Relaxed structures from a DFT study of these cases:
- Co on Al's site in Mo3Al (Pm-3n)
- Co on Mo's site in Mo3Al (Pm-3n)

They can include metastable forms and reference structures, such as a clean host or a free molecule. Learned potentials proposed many of the starting structures, and made any amorphous part.

A periodic cell (Al53CoMo162, net moment 2.3 μB), relaxed in r2SCAN:
216
Lattice="14.8408 0 0 0 14.8408 0 0 0 14.8408" pbc="T T T"
Co 0 0 0
Al 4.93 0 0
Al 9.91 0 0
Mo 2.446 1.232 0
Mo 7.42 1.234 0
Mo 12.395 1.232 0
Mo 2.472 3.706 0
Mo 7.42 3.71 0
Mo 12.369 3.706 0
Al 0 4.93 0
Al 4.945 4.947 0
Al 9.896 4.947 0
Mo 2.47 6.183 0
Mo 7.42 6.183 0
Mo 12.371 6.183 0
Mo 2.47 8.658 0
Mo 7.42 8.658 0
Mo 12.371 8.658 0
Al 0 9.91 0
Al 4.945 9.894 0
Al 9.896 9.894 0
Mo 2.472 11.135 0
Mo 7.42 11.131 0
Mo 12.369 11.135 0
Mo 2.446 13.609 0
Mo 7.42 13.606 0
Mo 12.395 13.609 0
Mo 0 2.446 1.232
Mo 4.946 2.474 1.236
Mo 9.895 2.474 1.236
Mo 0 7.42 1.234
Mo 4.947 7.42 1.236
Mo 9.894 7.42 1.236
Mo 0 12.395 1.232
Mo 4.946 12.367 1.236
Mo 9.895 12.367 1.236
Mo 1.232 0 2.446
Mo 13.609 0 2.446
Mo 3.706 0 2.472
Mo 6.183 0 2.47
Mo 8.658 0 2.47
Mo 11.135 0 2.472
Al 2.473 2.473 2.473
Al 7.42 2.473 2.473
Al 12.367 2.473 2.473
Mo 1.236 4.946 2.474
Mo 3.71 4.946 2.473
Mo 6.183 4.947 2.473
Mo 8.658 4.947 2.473
Mo 11.131 4.946 2.473
Mo 13.604 4.946 2.474
Al 2.473 7.42 2.473
Al 7.42 7.42 2.474
Al 12.368 7.42 2.473
Mo 1.236 9.895 2.474
Mo 3.71 9.894 2.473
Mo 6.183 9.894 2.473
Mo 8.658 9.894 2.473
Mo 11.131 9.894 2.473
Mo 13.604 9.895 2.474
Al 2.473 12.367 2.473
Al 7.42 12.368 2.473
Al 12.367 12.367 2.473
Mo 0 2.472 3.706
Mo 4.946 2.473 3.71
Mo 9.894 2.473 3.71
Mo 0 7.42 3.71
Mo 4.946 7.42 3.71
Mo 9.895 7.42 3.71
Mo 0 12.369 3.706
Mo 4.946 12.368 3.71
Mo 9.894 12.368 3.71
Al 0 0 4.93
Al 4.947 0 4.945
Al 9.894 0 4.945
Mo 2.474 1.236 4.946
Mo 7.42 1.236 4.947
Mo 12.367 1.236 4.946
Mo 2.473 3.71 4.946
Mo 7.42 3.71 4.946
Mo 12.368 3.71 4.946
Al 0 4.945 4.947
Al 4.947 4.947 4.947
Al 9.894 4.947 4.947
Mo 2.473 6.183 4.947
Mo 7.42 6.184 4.947
Mo 12.368 6.183 4.947
Mo 2.473 8.658 4.947
Mo 7.42 8.657 4.947
Mo 12.368 8.658 4.947
Al 0 9.896 4.947
Al 4.947 9.894 4.947
Al 9.894 9.894 4.947
Mo 2.473 11.131 4.946
Mo 7.42 11.131 4.946
Mo 12.368 11.131 4.946
Mo 2.474 13.604 4.946
Mo 7.42 13.604 4.947
Mo 12.367 13.604 4.946
Mo 0 2.47 6.183
Mo 4.947 2.473 6.183
Mo 9.894 2.473 6.183
Mo 0 7.42 6.183
Mo 4.947 7.42 6.184
Mo 9.894 7.42 6.184
Mo 0 12.371 6.183
Mo 4.947 12.368 6.183
Mo 9.894 12.368 6.183
Mo 1.234 0 7.42
Mo 3.71 0 7.42
Mo 6.183 0 7.42
Mo 8.658 0 7.42
Mo 11.131 0 7.42
Mo 13.606 0 7.42
Al 2.473 2.473 7.42
Al 7.42 2.474 7.42
Al 12.368 2.473 7.42
Mo 1.236 4.947 7.42
Mo 3.71 4.946 7.42
Mo 6.184 4.947 7.42
Mo 8.657 4.947 7.42
Mo 11.131 4.946 7.42
Mo 13.604 4.947 7.42
Al 2.474 7.42 7.42
Al 7.42 7.42 7.42
Al 12.367 7.42 7.42
Mo 1.236 9.894 7.42
Mo 3.71 9.895 7.42
Mo 6.184 9.894 7.42
Mo 8.657 9.894 7.42
Mo 11.131 9.895 7.42
Mo 13.604 9.894 7.42
Al 2.473 12.368 7.42
Al 7.42 12.367 7.42
Al 12.368 12.368 7.42
Mo 0 2.47 8.658
Mo 4.947 2.473 8.658
Mo 9.894 2.473 8.658
Mo 0 7.42 8.658
Mo 4.947 7.42 8.657
Mo 9.894 7.42 8.657
Mo 0 12.371 8.658
Mo 4.947 12.368 8.658
Mo 9.894 12.368 8.658
Al 0 0 9.91
Al 4.947 0 9.896
Al 9.894 0 9.896
Mo 2.474 1.236 9.895
Mo 7.42 1.236 9.894
Mo 12.367 1.236 9.895
Mo 2.473 3.71 9.894
Mo 7.42 3.71 9.895
Mo 12.368 3.71 9.894
Al 0 4.945 9.894
Al 4.947 4.947 9.894
Al 9.894 4.947 9.894
Mo 2.473 6.183 9.894
Mo 7.42 6.184 9.894
Mo 12.368 6.183 9.894
Mo 2.473 8.658 9.894
Mo 7.42 8.657 9.894
Mo 12.368 8.658 9.894
Al 0 9.896 9.894
Al 4.947 9.894 9.894
Al 9.894 9.894 9.894
Mo 2.473 11.131 9.894
Mo 7.42 11.131 9.895
Mo 12.368 11.131 9.894
Mo 2.474 13.604 9.895
Mo 7.42 13.604 9.894
Mo 12.367 13.604 9.895
Mo 0 2.472 11.135
Mo 4.946 2.473 11.131
Mo 9.894 2.473 11.131
Mo 0 7.42 11.131
Mo 4.946 7.42 11.131
Mo 9.895 7.42 11.131
Mo 0 12.369 11.135
Mo 4.946 12.368 11.131
Mo 9.894 12.368 11.131
Mo 1.232 0 12.395
Mo 3.706 0 12.369
Mo 6.183 0 12.371
Mo 8.658 0 12.371
Mo 11.135 0 12.369
Mo 13.609 0 12.395
Al 2.473 2.473 12.367
Al 7.42 2.473 12.368
Al 12.367 2.473 12.367
Mo 1.236 4.946 12.367
Mo 3.71 4.946 12.368
Mo 6.183 4.947 12.368
Mo 8.658 4.947 12.368
Mo 11.131 4.946 12.368
Mo 13.604 4.946 12.367
Al 2.473 7.42 12.368
Al 7.42 7.42 12.367
Al 12.368 7.42 12.368
Mo 1.236 9.895 12.367
Mo 3.71 9.894 12.368
Mo 6.183 9.894 12.368
Mo 8.658 9.894 12.368
Mo 11.131 9.894 12.368
Mo 13.604 9.895 12.367
Al 2.473 12.367 12.367
Al 7.42 12.368 12.368
Al 12.367 12.367 12.367
Mo 0 2.446 13.609
Mo 4.946 2.474 13.604
Mo 9.895 2.474 13.604
Mo 0 7.42 13.606
Mo 4.947 7.42 13.604
Mo 9.894 7.42 13.604
Mo 0 12.395 13.609
Mo 4.946 12.367 13.604
Mo 9.895 12.367 13.604

A periodic cell (Al54CoMo161, net moment 1.6 μB), relaxed in r2SCAN:
216
Lattice="14.8408 0 0 0 14.8408 0 0 0 14.8408" pbc="T T T"
Al 0.027 0 0.046
Al 4.954 0 0.004
Al 9.898 0 0.001
Mo 2.485 1.234 0.003
Mo 7.421 1.237 0.002
Mo 12.377 1.232 -0.001
Mo 2.476 3.707 0.01
Mo 7.42 3.71 0.001
Mo 12.369 3.708 0.003
Al 0.002 4.944 0
Al 4.947 4.947 0
Al 9.895 4.946 0.001
Mo 2.473 6.181 -0.001
Mo 7.421 6.184 0
Mo 12.368 6.183 0
Mo 2.473 8.66 -0.001
Mo 7.421 8.657 0
Mo 12.368 8.658 0
Al 0.002 9.897 0
Al 4.947 9.894 0
Al 9.895 9.895 0.001
Mo 2.476 11.134 0.01
Mo 7.42 11.13 0.001
Mo 12.369 11.133 0.003
Mo 2.485 13.607 0.003
Mo 7.421 13.604 0.002
Mo 12.377 13.609 -0.001
Mo 4.938 2.474 1.241
Mo 9.894 2.472 1.237
Mo 14.829 2.47 1.24
Mo 0.003 7.42 1.236
Mo 4.947 7.42 1.237
Mo 9.896 7.42 1.237
Mo 4.938 12.367 1.241
Mo 9.894 12.369 1.237
Mo 14.829 12.37 1.24
Co 1.237 0 2.473
Mo 3.713 0 2.473
Mo 6.179 0 2.473
Mo 8.657 0 2.473
Mo 11.136 0 2.473
Mo 13.601 0 2.473
Al 2.447 2.428 2.473
Al 7.416 2.473 2.473
Al 12.36 2.47 2.473
Mo 1.242 4.938 2.473
Mo 3.705 4.934 2.473
Mo 6.182 4.947 2.473
Mo 8.656 4.945 2.473
Mo 11.133 4.948 2.473
Mo 13.609 4.935 2.473
Al 2.475 7.42 2.473
Al 7.422 7.42 2.473
Al 12.373 7.42 2.473
Mo 1.242 9.902 2.473
Mo 3.705 9.907 2.473
Mo 6.182 9.894 2.473
Mo 8.656 9.895 2.473
Mo 11.133 9.893 2.473
Mo 13.609 9.905 2.473
Al 2.447 12.413 2.473
Al 7.416 12.368 2.473
Al 12.36 12.371 2.473
Mo 4.938 2.474 3.706
Mo 9.894 2.472 3.71
Mo 14.829 2.47 3.707
Mo 0.003 7.42 3.711
Mo 4.947 7.42 3.71
Mo 9.896 7.42 3.71
Mo 4.938 12.367 3.706
Mo 9.894 12.369 3.71
Mo 14.829 12.37 3.707
Al 0.027 0 4.901
Al 4.954 0 4.943
Al 9.898 0 4.946
Mo 2.485 1.234 4.944
Mo 7.421 1.237 4.945
Mo 12.377 1.232 4.948
Mo 2.476 3.707 4.937
Mo 7.42 3.71 4.946
Mo 12.369 3.708 4.944
Al 0.002 4.944 4.947
Al 4.947 4.947 4.947
Al 9.895 4.946 4.946
Mo 2.473 6.181 4.948
Mo 7.421 6.184 4.947
Mo 12.368 6.183 4.947
Mo 2.473 8.66 4.948
Mo 7.421 8.657 4.947
Mo 12.368 8.658 4.947
Al 0.002 9.897 4.947
Al 4.947 9.894 4.947
Al 9.895 9.895 4.946
Mo 2.476 11.134 4.937
Mo 7.42 11.13 4.946
Mo 12.369 11.133 4.944
Mo 2.485 13.607 4.944
Mo 7.421 13.604 4.945
Mo 12.377 13.609 4.948
Mo 4.945 2.471 6.181
Mo 9.894 2.473 6.184
Mo 14.839 2.463 6.181
Mo 0.001 7.42 6.183
Mo 4.947 7.42 6.184
Mo 9.893 7.42 6.184
Mo 4.945 12.37 6.181
Mo 9.894 12.368 6.184
Mo 14.839 12.377 6.181
Mo 1.231 0 7.412
Mo 3.705 0 7.409
Mo 6.181 0 7.421
Mo 8.658 0 7.419
Mo 11.132 0 7.42
Mo 13.609 0 7.408
Al 2.472 2.473 7.418
Al 7.419 2.473 7.42
Al 12.367 2.473 7.42
Mo 1.237 4.946 7.419
Mo 3.709 4.947 7.421
Mo 6.183 4.945 7.419
Mo 8.657 4.946 7.42
Mo 11.131 4.945 7.418
Mo 13.605 4.947 7.421
Al 2.473 7.42 7.42
Al 7.42 7.42 7.421
Al 12.367 7.42 7.42
Mo 1.237 9.895 7.419
Mo 3.709 9.893 7.421
Mo 6.183 9.896 7.419
Mo 8.657 9.894 7.42
Mo 11.131 9.895 7.418
Mo 13.605 9.894 7.421
Al 2.472 12.368 7.418
Al 7.419 12.368 7.42
Al 12.367 12.367 7.42
Mo 0 2.474 8.654
Mo 4.946 2.474 8.657
Mo 9.893 2.474 8.658
Mo 0 7.42 8.656
Mo 4.947 7.42 8.657
Mo 9.895 7.42 8.656
Mo 0 12.367 8.654
Mo 4.946 12.367 8.657
Mo 9.893 12.367 8.658
Al 4.941 0 9.894
Al 9.893 0 9.894
Al 14.839 0 9.894
Mo 2.47 1.238 9.894
Mo 7.418 1.236 9.894
Mo 12.368 1.237 9.894
Mo 2.473 3.71 9.894
Mo 7.421 3.71 9.894
Mo 12.367 3.711 9.894
Al 0 4.947 9.894
Al 4.947 4.947 9.894
Al 9.894 4.947 9.894
Mo 2.473 6.183 9.894
Mo 7.42 6.183 9.894
Mo 12.367 6.184 9.894
Mo 2.473 8.658 9.894
Mo 7.42 8.658 9.894
Mo 12.367 8.657 9.894
Al 0 9.894 9.894
Al 4.947 9.894 9.894
Al 9.894 9.893 9.894
Mo 2.473 11.131 9.894
Mo 7.421 11.131 9.894
Mo 12.367 11.13 9.894
Mo 2.47 13.603 9.894
Mo 7.418 13.605 9.894
Mo 12.368 13.604 9.894
Mo 0 2.474 11.133
Mo 4.946 2.474 11.131
Mo 9.893 2.474 11.13
Mo 0 7.42 11.131
Mo 4.947 7.42 11.131
Mo 9.895 7.42 11.131
Mo 0 12.367 11.133
Mo 4.946 12.367 11.131
Mo 9.893 12.367 11.13
Mo 1.231 0 12.376
Mo 3.705 0 12.379
Mo 6.181 0 12.366
Mo 8.658 0 12.369
Mo 11.132 0 12.367
Mo 13.609 0 12.38
Al 2.472 2.473 12.37
Al 7.419 2.473 12.368
Al 12.367 2.473 12.368
Mo 1.237 4.946 12.369
Mo 3.709 4.947 12.367
Mo 6.183 4.945 12.369
Mo 8.657 4.946 12.368
Mo 11.131 4.945 12.369
Mo 13.605 4.947 12.367
Al 2.473 7.42 12.367
Al 7.42 7.42 12.367
Al 12.367 7.42 12.367
Mo 1.237 9.895 12.369
Mo 3.709 9.893 12.367
Mo 6.183 9.896 12.369
Mo 8.657 9.894 12.368
Mo 11.131 9.895 12.369
Mo 13.605 9.894 12.367
Al 2.472 12.368 12.37
Al 7.419 12.368 12.368
Al 12.367 12.367 12.368
Mo 4.945 2.471 13.606
Mo 9.894 2.473 13.604
Mo 14.839 2.463 13.607
Mo 0.001 7.42 13.604
Mo 4.947 7.42 13.604
Mo 9.893 7.42 13.604
Mo 4.945 12.37 13.606
Mo 9.894 12.368 13.604
Mo 14.839 12.377 13.607
